Relaxed point defects in HfO2 (P21/c)

Each is one defect in a periodic cell, named by the atoms that it adds and removes. Nearby atoms may have rearranged, and its site needn't be the most stable one. Unless it was free, the lattice is the bulk crystal's, which may come from another functional.

One interstitial Mg atom (Hf24MgO48), loosely relaxed in r2SCAN:
73
Lattice="5.9795 -5.1809 -5.2321 5.9795 5.1809 -5.2321 3.3849 0 10.4436" pbc="T T T"
O 8.436 0.83 -7.023
Hf 10.163 -0.185 -6.722
Hf 7.302 -2.8 -6.309
Hf 7.321 2.374 -6.302
O 9.011 -1.695 -6.002
O 10.88 1.268 -5.337
O 6.233 -1.239 -5.162
O 11.361 -1.194 -5.1
O 6.188 3.931 -5.093
O 7.998 -3.41 -4.355
O 8.051 1.77 -4.432
Hf 9.825 -2.183 -4.113
Hf 6.887 0.258 -3.744
Hf 12.026 0.279 -3.701
Hf 6.668 -4.999 -3.61
O 8.635 -0.76 -3.447
O 5.222 -3.83 -2.701
O 5.325 1.328 -2.745
O 10.463 1.358 -2.727
O 5.88 -1.371 -2.604
O 10.93 -1.329 -2.492
O 5.728 3.847 -2.461
O 7.583 -4.377 -1.801
O 7.615 0.864 -1.812
O 12.768 0.899 -1.807
O 2.53 0.808 -1.668
Hf 4.358 -0.288 -1.567
Hf 9.349 -0.178 -1.523
Hf 14.446 -0.226 -1.525
Hf 6.492 -2.808 -1.123
Hf 6.444 2.357 -1.079
O 3.121 -1.833 -0.915
O 8.277 -1.778 -0.877
O 8.149 3.451 -0.775
O 4.83 1.377 -0.152
O 9.977 1.262 -0.115
O 5.688 -1.323 -0.016
O 10.51 -1.247 0.113
Mg 3.299 0.401 0.738
O 7.257 -3.489 0.778
O 7.158 1.705 0.797
O 12.295 1.727 0.797
Hf 3.871 -2.294 0.983
Hf 8.939 -2.375 1.065
Hf 8.877 2.789 1.105
Hf 5.987 0.142 1.487
Hf 11.128 0.218 1.515
O 2.436 -0.903 1.845
O 7.741 -0.911 1.801
O 12.85 -0.855 1.797
O 7.729 4.301 1.836
O 4.31 1.312 2.393
O 9.593 -3.852 2.506
O 9.537 1.329 2.489
O 10.055 -1.344 2.71
O 10.045 3.846 2.749
O 4.894 -1.317 2.754
O 6.706 0.861 3.397
Hf 8.465 -0.214 3.668
Hf 3.325 -0.244 3.753
Hf 5.564 -2.803 4.138
Hf 5.576 2.361 4.138
O 7.279 -1.702 4.413
O 7.281 3.445 4.425
O 9.106 -3.919 5.124
O 4.03 1.229 5.097
O 9.098 1.26 5.094
O 4.48 -1.269 5.382
O 6.294 1.722 6.063
Hf 8.039 -2.354 6.27
Hf 8.008 2.786 6.312
Hf 5.156 0.182 6.797
O 6.884 -0.864 7.02

One interstitial Mg atom (Hf24MgO48, charge -2), loosely relaxed in r2SCAN:
73
Lattice="5.9795 -5.1809 -5.2321 5.9795 5.1809 -5.2321 3.3849 0 10.4436" pbc="T T T"
O 8.453 0.841 -7.018
Hf 10.189 -0.231 -6.745
Hf 7.28 -2.777 -6.35
Hf 7.335 2.386 -6.307
O 9.047 -1.764 -6.043
O 6.353 -1.254 -5.256
O 10.814 1.237 -5.295
O 11.362 -1.25 -5.119
O 6.207 3.959 -5.084
O 8.096 -3.483 -4.436
O 8.045 1.774 -4.417
Hf 4.723 -2.305 -4.108
Hf 9.807 -2.3 -4.122
Hf 9.783 2.738 -4.143
Hf 6.825 0.162 -3.72
Hf 12.001 0.232 -3.692
Hf 6.692 -4.888 -3.602
O 8.727 -0.762 -3.476
O 5.159 -3.912 -2.651
O 6.355 -1.535 -2.655
O 5.269 1.382 -2.712
O 10.446 1.355 -2.699
O 10.957 -1.334 -2.494
O 5.816 3.835 -2.5
Hf 4.457 -0.454 -2.089
O 7.574 -4.321 -1.792
O 2.504 0.818 -1.776
O 7.609 0.861 -1.804
O 12.735 0.878 -1.813
Hf 9.328 -0.206 -1.537
Hf 14.444 -0.207 -1.507
Hf 6.395 -2.764 -1.08
Hf 6.402 2.328 -1.088
O 8.127 3.448 -0.85
O 3.027 -1.663 -0.774
O 8.187 -1.705 -0.778
O 4.831 1.234 -0.051
O 9.971 1.263 -0.13
Mg 3.063 0.188 0.026
O 5.367 -1.271 0.128
O 10.501 -1.252 0.097
O 7.186 -3.457 0.83
O 7.18 1.709 0.794
O 12.319 1.67 0.756
Hf 8.894 -2.355 1.072
Hf 8.885 2.802 1.072
Hf 6.005 0.204 1.53
Hf 11.141 0.232 1.497
O 2.653 -0.763 1.719
O 7.727 -0.856 1.799
O 12.847 -0.894 1.805
O 7.72 4.311 1.801
O 9.503 -3.837 2.517
O 9.556 1.338 2.462
O 4.416 1.352 2.519
O 4.902 -1.32 2.739
O 10.046 -1.34 2.659
O 9.977 3.845 2.752
O 6.751 0.883 3.407
Hf 3.321 -0.208 3.699
Hf 8.495 -0.207 3.698
Hf 5.604 -2.79 4.177
Hf 5.574 2.365 4.153
O 7.311 -1.692 4.393
O 7.281 3.464 4.425
O 9.128 -3.911 5.12
O 3.983 1.259 5.11
O 9.122 1.295 5.064
O 4.424 -1.248 5.324
O 6.323 1.686 6.036
Hf 8.053 2.796 6.3
Hf 5.088 0.215 6.781
O 6.558 -1.066 6.933

One interstitial Mg atom (Hf24MgO48, charge -1, atomic moments summing to 0.8 μB), loosely relaxed in r2SCAN:
73
Lattice="5.9795 -5.1809 -5.2321 5.9795 5.1809 -5.2321 3.3849 0 10.4436" pbc="T T T"
O 8.457 0.852 -7.022
Hf 10.173 -0.222 -6.737
Hf 7.285 -2.776 -6.356
Hf 7.333 2.394 -6.31
O 9.045 -1.76 -6.041
O 10.82 1.239 -5.302
O 6.339 -1.261 -5.248
O 11.355 -1.254 -5.112
O 6.213 3.964 -5.083
O 8.076 -3.497 -4.431
O 8.042 1.769 -4.415
Hf 9.806 -2.305 -4.12
Hf 9.784 2.731 -4.142
Hf 6.83 0.167 -3.737
Hf 12.004 0.224 -3.691
Hf 6.7 -4.914 -3.597
O 8.692 -0.793 -3.469
O 5.193 -3.889 -2.671
O 10.44 1.339 -2.705
O 5.297 1.403 -2.718
O 6.277 -1.526 -2.626
O 10.94 -1.338 -2.493
O 5.798 3.857 -2.484
Hf 4.458 -0.401 -2.062
O 7.58 -4.326 -1.791
O 2.517 0.818 -1.771
O 7.595 0.85 -1.804
O 12.735 0.875 -1.812
Hf 9.322 -0.21 -1.537
Hf 14.443 -0.207 -1.514
Hf 6.412 -2.778 -1.056
Hf 6.415 2.339 -1.083
O 8.136 3.445 -0.852
O 3.043 -1.672 -0.781
O 8.191 -1.719 -0.785
O 4.819 1.219 -0.074
O 9.969 1.262 -0.132
Mg 3.055 0.178 0.041
O 5.371 -1.274 0.114
O 10.499 -1.25 0.096
O 7.196 -3.464 0.833
O 7.168 1.717 0.795
O 12.315 1.688 0.758
Hf 8.904 -2.357 1.075
Hf 8.888 2.8 1.072
Hf 6.01 0.2 1.527
Hf 11.14 0.235 1.494
O 2.639 -0.775 1.721
O 7.731 -0.856 1.796
O 12.846 -0.881 1.805
O 7.723 4.306 1.805
O 9.519 -3.835 2.519
O 4.419 1.344 2.509
O 9.559 1.341 2.461
O 4.899 -1.329 2.729
O 10.052 -1.334 2.663
O 9.988 3.85 2.748
O 6.751 0.878 3.406
Hf 3.332 -0.207 3.701
Hf 8.493 -0.201 3.692
Hf 5.575 2.364 4.149
Hf 5.594 -2.795 4.165
O 7.309 -1.696 4.393
O 7.287 3.461 4.423
O 9.127 -3.909 5.129
O 3.99 1.258 5.11
O 9.128 1.292 5.065
O 4.435 -1.249 5.327
O 6.325 1.689 6.039
Hf 8.097 -2.301 6.303
Hf 8.041 2.804 6.297
Hf 5.084 0.214 6.773
O 6.594 -1.039 6.953

One interstitial Mg atom (Hf24MgO48, charge +1, atomic moments summing to 0.8 μB), loosely relaxed in r2SCAN:
73
Lattice="5.9795 -5.1809 -5.2321 5.9795 5.1809 -5.2321 3.3849 0 10.4436" pbc="T T T"
O 8.467 0.892 -7.012
Hf 10.142 -0.218 -6.707
Hf 7.276 -2.761 -6.341
Hf 7.333 2.413 -6.292
O 9.008 -1.733 -6.005
O 10.828 1.245 -5.305
O 6.24 -1.233 -5.19
O 11.337 -1.281 -5.091
O 6.231 3.967 -5.066
O 8.022 -3.475 -4.386
O 8.093 1.771 -4.412
Hf 9.795 -2.305 -4.088
Hf 9.83 2.752 -4.119
Hf 6.917 0.241 -3.747
Hf 12.017 0.214 -3.682
Hf 6.694 -4.959 -3.549
O 8.672 -0.794 -3.45
O 5.22 -3.862 -2.689
O 6.071 -1.395 -2.675
O 10.445 1.334 -2.7
O 5.354 1.35 -2.746
O 10.93 -1.333 -2.477
O 5.761 3.854 -2.451
O 7.566 -4.347 -1.763
Hf 4.51 -0.359 -1.777
O 7.601 0.846 -1.793
O 12.747 0.868 -1.799
O 2.519 0.827 -1.73
Hf 9.338 -0.211 -1.508
Hf 14.455 -0.216 -1.525
Hf 6.413 -2.782 -1.063
Hf 6.449 2.36 -1.067
O 8.182 -1.732 -0.814
O 8.164 3.437 -0.839
O 3.043 -1.601 -0.73
O 4.767 1.156 -0.097
O 9.981 1.261 -0.111
O 5.426 -1.272 0.129
O 10.487 -1.249 0.115
Mg 2.925 0.197 0.11
O 7.186 -3.46 0.824
O 7.143 1.739 0.803
O 12.3 1.73 0.794
Hf 8.901 -2.369 1.073
Hf 8.907 2.802 1.083
Hf 11.123 0.226 1.517
Hf 6.024 0.21 1.55
O 12.842 -0.86 1.822
O 2.628 -0.786 1.764
O 7.743 -0.849 1.799
O 7.747 4.307 1.816
O 9.57 -3.834 2.515
O 4.42 1.347 2.515
O 9.554 1.349 2.484
O 4.898 -1.328 2.739
O 10.051 -1.322 2.696
O 10.06 3.858 2.744
O 6.749 0.875 3.428
Hf 3.349 -0.193 3.727
Hf 8.485 -0.19 3.681
Hf 5.579 -2.801 4.149
Hf 5.58 2.375 4.163
O 7.303 -1.723 4.389
O 7.309 3.459 4.435
O 9.115 -3.91 5.14
O 4.013 1.254 5.133
O 9.151 1.289 5.09
O 4.486 -1.249 5.363
O 6.324 1.722 6.061
Hf 8.056 -2.393 6.248
Hf 8.03 2.807 6.309
Hf 5.15 0.215 6.791
O 6.909 -0.868 6.976

One interstitial Mg atom (Hf48MgO96, charge +2), relaxed in r2SCAN:
145
Lattice="-4.2497 10.3618 -5.2184 -4.2497 -10.3618 -5.2184 -6.8444 0 10.4574" pbc="T T T"
Hf -7.662 0.151 -8.919
Mg -6.71 2.793 -7.967
O -8.685 -1.334 -7.717
O -6.883 1.003 -7.06
O -6.853 -4.308 -7.021
Hf -10.3 -0.251 -6.749
Hf -8.034 -2.811 -6.296
Hf -8.271 2.306 -6.05
O -6.338 3.427 -6.101
O -6.34 -1.672 -6.017
O -4.498 1.274 -5.354
O -4.454 -9.11 -5.311
O -4.483 -3.902 -5.346
O -4.479 6.449 -5.333
O -9.716 1.179 -5.232
O -9.109 -1.275 -5.101
O -7.274 -3.47 -4.416
O -7.319 1.689 -4.371
O -7.283 6.885 -4.424
Hf -5.59 -7.578 -4.138
Hf -10.681 -2.38 -4.125
Hf -5.573 -2.36 -4.14
Hf -5.561 2.801 -4.148
Hf -5.587 7.977 -4.137
Hf -8.454 -4.969 -3.69
Hf -3.355 -4.882 -3.739
Hf -3.346 0.222 -3.703
Hf -8.459 5.401 -3.672
Hf -3.338 5.402 -3.691
Hf -8.49 0.152 -3.624
O -6.697 -6.051 -3.395
O -11.857 -0.86 -3.399
O -6.753 -0.889 -3.393
O -6.749 4.297 -3.438
O -4.971 -9.054 -2.674
O -4.909 -3.871 -2.734
O -10.007 -3.847 -2.717
O -10.034 1.341 -2.682
O -4.922 1.335 -2.739
O -4.916 6.515 -2.727
O -4.301 -6.621 -2.485
O -9.553 -1.341 -2.474
O -4.43 -1.347 -2.499
O -4.43 3.842 -2.509
O -9.558 3.852 -2.488
O -7.707 -4.328 -1.784
O -2.581 -4.306 -1.835
O -7.712 0.84 -1.777
O -12.841 0.874 -1.76
O -2.609 0.874 -1.808
O -7.717 6.046 -1.804
Hf -6.015 -5.4 -1.518
Hf -11.126 -0.218 -1.514
Hf -5.983 -0.232 -1.513
Hf -5.988 4.968 -1.531
Hf -8.892 -2.812 -1.062
Hf -3.776 -2.815 -1.087
Hf -8.838 2.377 -1.113
Hf -3.784 2.375 -1.089
Hf -8.903 7.556 -1.08
O -7.156 -6.934 -0.79
O -12.302 -1.706 -0.78
O -7.174 -1.729 -0.798
O -2.067 -1.721 -0.808
O -7.138 3.449 -0.821
O -2.05 3.453 -0.799
O -7.184 8.617 -0.797
O -10.475 -3.909 -0.101
O -5.342 -3.947 -0.115
O -10.433 1.27 -0.12
O -5.344 1.252 -0.115
O -5.344 6.429 -0.111
O -10.467 6.452 -0.099
O -9.985 -6.425 0.13
O -4.861 -1.268 0.118
O -9.986 -1.242 0.13
O -4.843 3.925 0.12
O -9.892 3.971 0.082
O -4.897 -6.463 0.157
O -8.157 -3.451 0.819
O -13.274 -3.445 0.827
O -8.158 1.748 0.815
O -3.04 1.709 0.807
O -8.146 6.918 0.814
O -8.2 -8.617 0.851
O -13.256 1.785 0.876
Hf -11.331 2.82 0.965
Hf -11.56 -2.355 1.103
Hf -6.437 -2.372 1.089
Hf -6.424 2.814 1.093
Hf -6.515 -7.544 1.165
Hf -9.353 -4.939 1.536
Hf -9.309 0.218 1.539
Hf -4.232 0.212 1.528
Hf -9.293 5.429 1.544
O -7.633 -6.014 1.816
O -7.61 -0.863 1.808
O -2.517 -0.891 1.812
O -12.759 -0.842 1.829
O -12.674 4.312 1.777
O -7.587 4.327 1.81
O -10.907 -3.822 2.51
O -5.783 -3.84 2.5
O -5.79 1.341 2.499
O -10.915 1.38 2.487
O -10.893 6.524 2.513
O -10.441 -1.296 2.741
O -5.305 -1.333 2.734
O -5.281 3.847 2.737
O -10.383 3.868 2.706
O -10.415 9.036 2.743
O -10.409 -6.504 2.75
O -8.595 -4.292 3.431
O -8.597 0.876 3.422
O -3.497 0.855 3.432
O -8.57 6.069 3.427
Hf -11.986 -5.393 3.713
Hf -6.863 -5.352 3.686
Hf -11.998 -0.191 3.711
Hf -6.866 -0.205 3.705
Hf -11.935 5.02 3.721
Hf -6.855 4.97 3.707
Hf -9.753 -7.965 4.144
Hf -9.761 -2.774 4.131
Hf -9.75 2.388 4.141
Hf -4.656 2.375 4.146
Hf -9.751 7.564 4.149
O -7.992 -6.908 4.399
O -8.044 -1.701 4.424
O -8.044 3.474 4.425
O -6.228 1.26 5.116
O -10.856 -1.237 5.341
O -5.726 -1.248 5.345
O -10.87 3.939 5.334
O -10.862 9.095 5.345
O -10.827 -6.425 5.373
O -9.011 -3.434 6.025
O -9.03 1.733 6.033
Hf -7.288 -2.354 6.312
Hf -7.303 2.81 6.315
Hf -5.093 0.212 6.767
O -8.472 -0.859 7.037
O -8.471 4.317 7.044
O -6.649 1.348 7.74
Hf -7.742 -0.211 8.923
